Relaxed surfaces of CaNiN (P42/mmc)

Miller indices refer to the conventional cell with roughly a = 3.5 Å, c = 6.9 Å. A slab's termination, or an adsorbate's site, needn't be the most stable one. Unless it was free, the lattice is the bulk crystal's, which may come from another functional.

A (001) slab (8 Ca, 8 N and 8 Ni atoms), relaxed in PBEsol:
24
Lattice="4.9628 0 0 0 4.9628 0 0 0 28.9716" pbc="T T F"
Ca 0 0 7.766
Ni 2.481 0 9.264
N 3.747 1.216 9.285
Ni 0 2.481 9.264
N 1.216 3.747 9.285
Ca 2.481 2.481 10.914
Ca 0 0 11.071
Ni 2.481 0 12.747
N 1.249 1.249 12.743
Ni 0 2.481 12.747
N 3.714 3.714 12.743
Ca 0 0 14.503
Ca 2.481 2.481 14.468
Ni 2.481 0 16.225
N 3.73 1.232 16.228
Ni 0 2.481 16.225
N 1.232 3.73 16.228
Ca 2.481 2.481 17.901
Ca 0 0 18.057
Ni 2.481 0 19.707
N 1.265 1.265 19.686
Ni 0 2.481 19.707
N 3.698 3.698 19.686
Ca 2.481 2.481 21.206

A (001) slab (4 Ca, 4 N and 4 Ni atoms), relaxed in PBEsol with the first 6 atoms held:
12
Lattice="3.5092 0 0 0 3.5092 0 0 0 27.2277" pbc="T T F"
N 1.755 0 10.998
Ni 1.755 1.755 10.998
Ca 0 0 12.742
N 0 1.755 14.486
Ni 1.755 1.755 14.486
Ca 0 0 16.23
N 0 1.755 7.574
Ni 1.755 1.755 7.576
Ca 0 0 9.194
N 1.755 0 18.008
Ni 1.755 1.755 18.048
Ca 0 0 19.588

A (101) slab (20 Ca, 20 N and 20 Ni atoms), relaxed in PBEsol:
60
Lattice="3.5092 0 0 0 15.6175 0 0 0 30.6946" pbc="T T F"
Ni 1.755 15.478 8.001
Ca 0 12.701 8.303
Ca 0 4.752 8.446
Ni 1.755 2.254 8.908
N 0 10.329 8.94
N 0 2.341 8.954
Ni 1.755 10.352 8.959
N 1.755 6.179 9.099
N 1.755 14.102 9.062
Ca 0 7.826 9.627
Ca 0 0.069 10.016
Ni 1.755 13.283 10.627
Ni 1.755 5.436 10.709
Ca 0 10.916 11.347
Ca 0 3.122 11.434
N 0 8.541 12.071
Ni 1.755 8.54 12.078
N 1.755 12.472 12.175
N 0 0.817 12.31
Ni 1.755 0.812 12.317
N 1.755 4.641 12.284
Ca 0 6.226 12.979
Ca 0 14.037 12.999
Ni 1.755 11.662 13.722
Ni 1.755 3.875 13.846
Ca 0 9.305 14.481
Ca 0 1.552 14.634
N 0 6.982 15.347
Ni 1.755 6.982 15.347
N 1.755 10.857 15.275
N 0 14.791 15.347
Ni 1.755 14.791 15.347
N 1.755 3.107 15.419
Ca 0 12.412 16.06
Ca 0 4.659 16.213
Ni 1.755 10.089 16.849
Ni 1.755 2.302 16.973
Ca 0 7.738 17.716
Ca 0 15.544 17.696
N 1.755 9.323 18.41
N 0 13.147 18.384
Ni 1.755 13.152 18.378
N 1.755 1.492 18.519
N 0 5.423 18.624
Ni 1.755 5.424 18.616
Ca 0 3.048 19.347
Ca 0 10.842 19.261
Ni 1.755 8.528 19.986
Ni 1.755 0.681 20.067
Ca 0 13.895 20.678
Ca 0 6.138 21.067
N 1.755 7.785 21.596
N 1.755 15.48 21.633
Ni 1.755 3.612 21.736
N 0 11.623 21.741
N 0 3.635 21.754
Ni 1.755 11.71 21.786
Ca 0 9.212 22.249
Ca 0 1.263 22.392
Ni 1.755 14.103 22.693

A (102) slab (20 Ca, 20 N and 20 Ni atoms), relaxed in PBEsol:
60
Lattice="7.0185 0 0 0 9.8955 0 0 0 27.3892" pbc="T T F"
N 1.755 0.144 7.891
Ca 0.083 1.451 8.608
Ca 3.426 1.451 8.608
N 0.001 3.925 8.724
N 3.508 3.925 8.724
Ni 5.264 3.921 8.739
Ni 1.755 3.938 8.761
Ca 3.52 6.345 8.764
Ca 7.008 6.345 8.764
Ni 1.755 8.665 8.842
Ni 5.264 9.087 9.42
N 5.264 7.403 9.945
N 1.755 7.356 10.016
Ni 5.264 1.131 10.93
N 0.003 1.266 11.123
N 3.506 1.266 11.123
Ni 1.755 1.281 11.15
Ca 3.521 3.74 11.195
Ca 7.007 3.74 11.195
Ni 5.264 6.182 11.223
Ni 1.755 6.141 11.255
Ca 0.066 8.661 11.268
Ca 3.443 8.661 11.268
N 1.755 4.912 12.494
N 5.264 4.951 12.476
Ca 3.513 1.212 13.642
Ca 7.014 1.212 13.642
Ni 1.755 3.649 13.698
Ni 5.264 3.697 13.692
Ca 0.004 6.134 13.747
Ca 3.505 6.134 13.747
N 0 8.621 13.695
Ni 1.755 8.627 13.71
N 3.509 8.621 13.695
Ni 5.264 8.614 13.679
N 1.755 2.395 14.913
N 5.264 2.434 14.895
Ni 5.264 1.205 16.134
Ca 3.576 8.58 16.121
Ca 6.952 8.58 16.121
Ni 1.755 1.165 16.166
Ca 0.012 3.606 16.194
Ca 3.498 3.606 16.194
Ni 5.264 6.065 16.239
N 3.513 6.08 16.266
N 7.015 6.08 16.266
Ni 1.755 6.215 16.459
N 1.755 9.838 17.444
N 5.264 9.886 17.374
Ni 1.755 8.155 17.969
Ni 5.264 8.577 18.547
Ca 0.011 1.001 18.625
Ca 3.499 1.001 18.625
Ni 1.755 3.425 18.65
Ni 5.264 3.408 18.628
N 3.51 3.421 18.665
N 7.017 3.421 18.665
Ca 3.593 5.896 18.782
Ca 6.935 5.896 18.782
N 5.264 7.202 19.498

A (103) slab (24 Ca, 24 N and 24 Ni atoms), relaxed in PBEsol with the first 26 atoms held:
72
Lattice="7.0185 0 0 0 12.6291 0 0 0 26.6502" pbc="T T F"
Ca 0 9.668 11.387
Ca 3.509 9.668 11.387
Ni 1.755 12.094 11.871
Ni 5.264 12.094 11.871
Ca 0 1.891 12.356
Ca 3.509 1.891 12.356
N 0 4.317 12.84
Ni 1.755 4.317 12.84
N 3.509 4.317 12.84
Ni 5.264 4.317 12.84
N 1.755 10.632 12.84
N 5.264 10.632 12.84
Ca 0 6.743 13.325
Ca 3.509 6.743 13.325
Ni 1.755 9.169 13.81
Ni 5.264 9.169 13.81
Ca 0 11.595 14.294
Ca 3.509 11.595 14.294
N 0 1.392 14.779
Ni 1.755 1.392 14.779
N 3.509 1.392 14.779
Ni 5.264 1.392 14.779
N 1.755 7.706 14.779
N 5.264 7.706 14.779
Ca 0 3.818 15.263
Ca 3.509 3.818 15.263
Ca 0 3.48 7.479
Ni 2.371 5.131 8.005
Ni 4.647 5.131 8.005
Ca 0 7.778 8.524
Ca 3.509 7.842 8.554
N 0 10.179 8.946
N 1.683 3.863 8.974
N 5.336 3.863 8.974
Ni 1.755 10.2 8.974
N 3.509 10.247 8.962
Ni 5.264 10.2 8.974
Ca 3.509 0.005 9.482
Ca 0 12.548 9.536
Ni 1.671 2.364 9.859
Ni 5.347 2.364 9.859
Ca 3.509 4.777 10.457
Ca 0 4.852 10.456
N 1.75 0.912 10.866
N 5.269 0.912 10.866
N 0 7.256 10.86
Ni 1.758 7.261 10.874
N 3.509 7.257 10.902
Ni 5.261 7.261 10.874
Ni 1.747 6.261 15.749
Ni 5.271 6.261 15.749
Ca 3.509 8.593 16.201
Ca 0 8.653 16.331
N 1.753 4.828 16.714
N 5.265 4.828 16.714
N 0 11.048 16.71
Ni 1.741 11.02 16.738
Ni 5.278 11.02 16.738
N 3.509 11.02 16.781
Ca 3.509 0.873 17.238
Ca 0 0.81 17.368
Ni 1.761 3.333 17.597
Ni 5.258 3.333 17.597
Ca 0 5.566 18.194
Ca 3.509 5.612 18.178
N 1.776 1.843 18.317
N 5.242 1.843 18.317
Ni 1.733 7.928 18.616
Ni 5.285 7.928 18.616
N 3.509 7.956 18.628
N 0 7.904 18.658
Ca 3.509 10.219 18.999
